Relaxed surfaces of NMg2F23Li6Ba8 (I4/mmm)

Miller indices refer to the conventional cell with roughly a = 8.0 Å, c = 16.0 Å. A slab's termination, or an adsorbate's site, needn't be the most stable one. Unless it was free, the lattice is the bulk crystal's, which may come from another functional.

A (101) slab (16 Ba, 46 F, 12 Li, 4 Mg and 2 N atoms), relaxed in r2SCAN with the first 36 atoms held:
80
Lattice="7.9684 0 0 -3.9842 9.1597 0 0 0 30.1502" pbc="T T F"
F -1.997 5.539 12.349
F 1.997 5.539 12.349
Li 3.984 5.523 12.341
F 3.984 1.023 12.374
F 0 1.127 12.44
Li 0 5.639 12.397
Ba 1.992 2.847 13.261
Ba 5.976 2.847 13.261
F 0 7.427 13.261
F 3.984 7.427 13.261
Li 3.984 0.054 14.124
F 3.984 4.567 14.082
F 0 4.671 14.148
Li 0 0.171 14.18
F 1.987 0.154 14.173
F 5.981 0.154 14.173
F 0 1.98 15.055
F 3.984 2.051 15.089
Ba -2.015 6.55 15.075
Ba 2.015 6.55 15.075
F 1.983 3.696 15.884
F 5.985 3.696 15.884
Li 0 3.79 15.929
Mg 3.984 3.922 15.993
F 0 8.445 15.971
F 3.984 8.561 16.012
Ba 1.992 1.114 16.848
Ba 5.976 1.114 16.848
F 0 5.694 16.848
N 3.984 5.694 16.848
F 3.984 2.826 17.685
F 0 2.942 17.726
Mg 3.984 7.465 17.704
Li 0 7.598 17.768
F -1.983 7.691 17.813
F 1.983 7.691 17.813
F 3.988 5.603 8.078
Ba 5.97 0.874 8.163
F 1.778 7.207 8.46
F -0.155 3.078 8.82
F 4.186 2.818 8.86
F -1.918 7.176 8.904
Mg 4.008 7.366 8.855
Li -0.024 7.425 9.049
N 7.693 0.001 9.623
Ba 2.094 4.525 9.596
Ba 5.901 4.636 9.758
F 0.123 9.118 9.796
Mg 0.022 1.816 10.441
F 0.084 6.289 10.49
Li 3.964 1.889 10.556
F 3.916 6.376 10.591
F 1.984 1.977 10.663
F 5.982 2.033 10.695
Ba -2.027 8.415 11.401
F 0.027 3.638 11.45
F 3.953 3.744 11.463
Ba 2.034 8.288 11.552
Ba -2.024 4.903 18.53
F -0.011 0.163 18.634
F 4.001 0.247 18.66
Ba 2.067 4.737 18.678
F 2.008 1.983 19.443
F 5.929 2.103 19.445
Li 3.95 1.987 19.495
Li 0.055 2.158 19.543
F 4.097 6.784 19.582
F -0.155 6.826 19.672
F -0.079 3.921 20.362
F 4.105 4.04 20.406
Ba 2.038 8.471 20.465
Ba -2.067 8.704 20.59
Li 0.036 5.617 21.065
F 1.907 5.926 21.176
F -0.235 1.223 21.268
Li 3.913 5.969 21.3
F 4.22 0.97 21.447
F -1.797 5.579 21.647
Ba 5.962 2.999 21.837
F 4.035 7.674 22.028

A (112) slab (24 Ba, 69 F, 18 Li, 6 Mg and 3 N atoms), relaxed in r2SCAN:
120
Lattice="9.9887 0 0 0 11.269 0 0 0 29.7575" pbc="T T F"
F 8.129 1.145 7.483
Ba 6.248 2.847 7.892
F 4.228 1.382 8.041
F 4.227 4.288 7.986
Ba 2.021 11.225 8.029
F 1.492 2.429 8.074
F 4.328 9.769 8.069
F 6.455 6.637 8.323
Li 5.781 8.543 8.546
Li 3.156 2.966 8.828
Mg 8.375 0.028 8.989
F 7.112 9.874 9.065
Li 7.916 5.926 9.307
F 7.497 4.16 9.742
N 0.075 11.025 9.905
Ba 4.691 5.736 10.027
F 7.33 1.269 10.119
Ba 0.082 2.904 10.131
F 9.861 5.585 10.112
F 5.039 2.81 10.234
Ba 4.98 11.133 10.187
F 2.631 1.331 10.327
F 2.481 4.107 10.34
F 5.137 8.374 10.34
F 2.445 7.021 10.42
Ba 0.127 8.359 10.403
F 2.637 9.85 10.409
F 7.748 7.145 10.603
Li 6.623 2.822 11.312
Li 1.58 5.577 11.264
Mg 1.565 11.241 11.277
Li 6.646 8.346 11.461
F 5.822 4.324 12.308
F 8.35 2.858 12.434
F 6.008 9.952 12.422
F 0.903 1.406 12.492
Ba 3.441 2.804 12.466
Ba 3.407 8.425 12.512
F 3.309 0.025 12.567
Ba 8.376 0.068 12.604
F 5.885 1.47 12.594
F 0.891 4.221 12.585
F 3.468 5.619 12.626
F 0.885 7.036 12.635
F 5.79 7.126 12.594
F 0.949 9.902 12.635
Ba 8.397 5.614 12.662
F 8.439 8.611 12.654
Li 5.142 0.013 13.726
Li 0.172 2.809 13.739
Mg 5.194 5.612 13.725
Li 0.123 8.471 13.806
F 9.31 1.378 14.803
F 4.2 4.155 14.752
F 4.194 7.012 14.813
F 4.304 9.847 14.77
F 1.816 2.733 14.879
Ba 6.81 2.871 14.879
N 6.81 5.539 14.879
Ba 1.816 5.617 14.879
F 9.427 7.012 14.945
Ba 6.81 8.408 14.879
F 1.816 8.483 14.879
F 6.81 11.23 14.879
Ba 1.816 11.264 14.879
F 4.31 1.378 14.955
F 9.421 4.155 15.005
F 9.316 9.847 14.988
Li 8.478 0.013 16.032
Li 3.46 2.809 16.018
Mg 8.427 5.612 16.032
Li 3.509 8.471 15.951
F 0.164 5.619 17.132
Ba 5.224 5.614 17.095
F 2.747 7.036 17.122
F 5.181 8.611 17.103
F 2.683 9.902 17.122
F 0.323 0.025 17.19
Ba 5.245 0.068 17.153
F 7.735 1.47 17.163
F 2.742 4.221 17.173
F 7.83 7.126 17.164
Ba 0.225 8.425 17.246
F 2.729 1.406 17.265
Ba 0.191 2.804 17.291
F 5.271 2.858 17.324
F 7.613 9.952 17.335
F 7.799 4.324 17.45
Li 6.975 8.346 18.296
Li 6.998 2.822 18.445
Li 2.052 5.577 18.494
Mg 2.067 11.241 18.48
F 5.873 7.145 19.154
F 1.187 7.021 19.338
F 0.995 9.85 19.348
F 1.001 1.331 19.431
F 1.151 4.107 19.418
Ba 3.505 8.359 19.355
F 8.484 8.374 19.418
F 8.582 2.81 19.524
F 6.29 1.269 19.639
Ba 3.55 2.904 19.626
F 3.76 5.585 19.646
Ba 8.641 11.133 19.57
Ba 8.93 5.736 19.731
N 3.557 11.025 19.853
F 6.123 4.16 20.015
Li 5.705 5.926 20.451
F 6.509 9.874 20.693
Mg 5.246 0.028 20.768
Li 0.476 2.966 20.929
Li 7.839 8.543 21.212
F 7.166 6.637 21.435
F 9.393 1.382 21.717
F 2.14 2.429 21.683
F 9.293 9.769 21.689
Ba 1.611 11.225 21.728
F 9.394 4.288 21.772
Ba 7.373 2.847 21.866
F 5.492 1.145 22.274

A (001) slab (16 Ba, 46 F, 12 Li, 4 Mg and 2 N atoms), relaxed in r2SCAN:
80
Lattice="7.9684 0 0 0 7.9684 0 0 0 32.2957" pbc="T T F"
F 0 3.984 7.499
F 3.984 3.984 7.982
Ba 6.147 2.324 8.159
Ba 1.821 5.645 8.159
F 6.035 0.09 9.721
F 1.934 7.878 9.721
F 4.126 1.948 9.806
F 3.843 6.02 9.806
F 1.932 3.95 9.94
F 6.037 4.019 9.94
Li 3.984 0 10.012
Mg 3.984 3.984 10.015
F 7.866 2.035 10.052
F 0.103 5.934 10.052
Li 0 0 10.166
Li 0 3.984 10.188
Ba 2.036 2.019 11.923
Ba 5.932 5.949 11.923
F 0 0 12.042
F 3.984 0 11.963
N 3.984 3.984 12.01
Ba 5.935 2.024 12.098
F 0 3.984 12.105
Ba 2.033 5.944 12.098
Li 0 0 14.02
Mg 3.984 3.984 13.985
F 5.958 0.001 14.115
F 0 1.989 14.144
Li 0 3.984 14.144
F 0 5.98 14.144
F 2.01 7.967 14.115
Li 3.984 0 14.166
F 3.987 1.981 14.23
F 1.988 3.993 14.244
F 5.98 3.976 14.244
F 3.982 5.988 14.23
F 3.984 0 16.145
Ba 1.986 1.987 16.121
F 3.984 3.984 16.063
Ba 5.983 5.982 16.121
F 0 0 16.233
Ba 5.97 1.998 16.175
F 0 3.984 16.15
Ba 1.999 5.971 16.175
F 1.996 0.009 18.052
F 0.002 2.004 18.065
Li 0 3.984 18.129
F 7.966 5.965 18.065
F 5.972 7.96 18.052
Li 3.984 0 18.152
F 3.985 1.996 18.152
F 1.974 3.983 18.181
F 5.994 3.986 18.181
F 3.984 5.973 18.152
Mg 0 0 18.31
Li 3.984 3.984 18.276
F 3.984 0 20.191
Ba 1.951 1.96 20.198
Ba 6.017 6.008 20.198
N 0 0 20.285
F 0 3.984 20.333
F 3.984 3.984 20.254
Ba 6.021 1.965 20.372
Ba 1.948 6.004 20.372
Li 3.984 0 22.107
Li 3.984 3.984 22.13
F 3.882 1.95 22.244
F 4.087 6.019 22.244
Mg 0 0 22.281
Li 0 3.984 22.284
F 5.916 0.035 22.355
F 2.053 7.934 22.355
F 0.142 2.036 22.489
F 7.827 5.932 22.489
F 2.051 3.894 22.575
F 5.918 4.075 22.575
Ba 2.163 1.661 24.136
Ba 5.806 6.308 24.136
F 0 0 24.314
F 3.984 0 24.797

A (101) slab (24 Ba, 69 F, 18 Li, 6 Mg and 3 N atoms), relaxed in r2SCAN with the first 56 atoms held:
120
Lattice="7.9684 0 0 -3.9842 9.1597 0 0 0 37.3253" pbc="T T F"
Li 3.984 0.054 14.124
F 3.984 4.567 14.082
F 0 4.671 14.148
Li 0 0.171 14.18
F 1.987 0.154 14.173
F 5.981 0.154 14.173
F 0 1.98 15.055
F 3.984 2.051 15.089
Ba -2.015 6.55 15.075
Ba 2.015 6.55 15.075
F 1.983 3.696 15.884
F 5.985 3.696 15.884
Li 0 3.79 15.929
Mg 3.984 3.922 15.993
F 0 8.445 15.971
F 3.984 8.561 16.012
Ba 1.992 1.114 16.848
Ba 5.976 1.114 16.848
F 0 5.694 16.848
N 3.984 5.694 16.848
F 3.984 2.826 17.685
F 0 2.942 17.726
Mg 3.984 7.465 17.704
Li 0 7.598 17.768
F -1.983 7.691 17.813
F 1.983 7.691 17.813
F 0 0.176 18.608
F 3.984 0.247 18.642
Ba -2.015 4.837 18.622
Ba 2.015 4.837 18.622
F 1.997 2.073 19.524
Li 3.984 2.057 19.516
F 5.971 2.073 19.524
F 0 6.717 19.549
Li 0 2.173 19.573
F 3.984 6.821 19.615
F 0 3.961 20.436
F 3.984 3.961 20.436
Ba -1.992 8.541 20.436
Ba 1.992 8.541 20.436
F 3.984 1.101 21.257
F 0 1.205 21.323
Li 0 5.748 21.299
F -1.997 5.848 21.348
F 1.997 5.848 21.348
Li 3.984 5.865 21.356
F 3.984 7.674 22.23
Ba 2.015 3.084 22.25
Ba 5.954 3.084 22.25
F 0 7.745 22.264
F 1.983 0.23 23.059
F 5.985 0.23 23.059
Li 0 0.324 23.104
F 0 4.979 23.146
Mg 3.984 0.456 23.168
F 3.984 5.095 23.187
Ba 5.944 0.855 8.141
F 3.999 5.599 8.071
F 1.762 7.194 8.421
F -0.155 3.084 8.818
Mg 4.007 7.362 8.847
F 4.182 2.81 8.857
F -1.92 7.17 8.928
Li -0.02 7.406 9.05
N 7.669 -0.001 9.584
Ba 2.099 4.51 9.559
Ba 5.894 4.631 9.762
F 0.125 9.099 9.815
Mg 0.023 1.802 10.412
F 0.122 6.243 10.465
Li 3.96 1.893 10.563
F 1.984 1.973 10.638
F 3.879 6.381 10.592
F 5.981 2.029 10.697
Ba -2.017 8.407 11.415
F 0.031 3.624 11.463
F 3.937 3.752 11.46
Ba 2.043 8.288 11.546
F -2 5.55 12.312
F 0.025 1.067 12.376
F 3.967 1.057 12.396
Li 3.955 5.548 12.376
Li 0.027 5.593 12.368
F 1.995 5.551 12.416
Ba 1.982 2.857 13.248
F -0.049 7.443 13.195
Ba 5.988 2.842 13.254
F 4.009 7.428 13.301
N 4 2.237 24.006
Ba -1.99 6.791 24.007
Ba 1.988 6.796 24.033
F 0.018 2.239 24.073
Mg 3.997 4.002 24.892
F -0.02 8.532 24.853
F 4 8.614 24.879
Li -0.025 4.18 25.011
F 5.99 4.263 24.972
F 1.984 4.184 25.078
Ba 5.948 1.438 25.702
F 3.968 5.857 25.815
F 0.023 5.96 25.84
Ba 2.065 1.277 25.851
F -1.979 7.685 26.619
F 1.948 7.803 26.61
Li -0.04 7.71 26.66
Li 4.04 7.855 26.704
F 4.144 3.315 26.766
F -0.204 3.403 26.901
F -0.087 0.469 27.522
F 4.108 0.555 27.565
Ba 2.047 5 27.666
Ba -2.066 5.273 27.784
Li 0.022 2.156 28.251
F 1.908 2.458 28.337
F 3.755 6.927 28.446
Li 3.962 2.504 28.479
F 0.241 6.658 28.644
F 6.148 2.087 28.854
Ba 1.975 8.684 29.014
F 4.042 4.211 29.212
